Relaxed structures from a DFT study of these cases:
- H2 adsorbed on AlN(0001), with NH2 on three in four of the top Al atoms and NH3 on the rest, carrying the product of Ru(tmm)(CO)3 → Ru(tmm)(CO)2* + CO
- the reaction Ru(tmm)(CO)2* + H2 → Ru(tmm)(CO)2(H2) (which leaves the surface) on AlN(0001), with NH2 on three in four of the top Al atoms and NH3 on the rest, carrying the product of Ru(tmm)(CO)3 → Ru(tmm)(CO)2* + CO
- the reaction Ru(tmm)(CO)2* + H2 → RuH(CO)2(tmm·H)* (and then RuC6H8O2 leaves to the gas) on AlN(0001), with NH2 on three in four of the top Al atoms and NH3 on the rest, carrying the product of Ru(tmm)(CO)3 → Ru(tmm)(CO)2* + CO
- the reaction Ru(tmm)(CO)2* + H2 → Ru(tmm)(CO)(H2)* + CO on AlN(0001), with NH2 on three in four of the top Al atoms and NH3 on the rest, carrying the product of Ru(tmm)(CO)3 → Ru(tmm)(CO)2* + CO

They can include metastable forms and reference structures, such as a clean host or a free molecule. Learned potentials proposed many of the starting structures, and made any amorphous part.

A molecule (6 C, 8 H, 2 O and 1 Ru atoms), relaxed in r2SCAN+rVV10:
17
pbc="F F F"
Ru -0.62 0.091 -0.282
C 0.611 -1.603 0.534
C 1.285 -0.353 0.398
C 0.799 0.678 1.273
C 1.529 0.082 -0.939
H 0.811 -2.385 -0.189
H 0.312 -1.931 1.521
H 1.189 1.682 1.16
H 0.493 0.406 2.276
H 1.944 1.069 -1.099
H 1.753 -0.659 -1.696
C -2.145 -0.108 0.834
O -3.029 -0.215 1.555
C -1.085 1.833 -0.878
O -1.323 2.909 -1.195
H -1.448 -1.029 -1.374
H -1.075 -0.47 -1.897

A molecule (6 C, 8 H, 2 O and 1 Ru atoms), relaxed in r2SCAN+rVV10:
17
pbc="F F F"
Ru -1.034 0.523 0.022
C 1.822 -0.873 -0.636
C 0.896 -0.495 0.481
C -0.17 -1.345 0.846
C 0.922 0.807 1.025
H 2.154 0.002 -1.193
H 2.707 -1.357 -0.212
H -0.591 -1.27 1.849
H -0.271 -2.314 0.376
H 0.548 0.97 2.035
H 1.673 1.513 0.693
C -2.677 -0.168 -0.569
O -3.669 -0.606 -0.948
C -1.41 2.322 -0.365
O -1.619 3.423 -0.617
H -0.633 0.442 -1.466
H 1.353 -1.576 -1.323
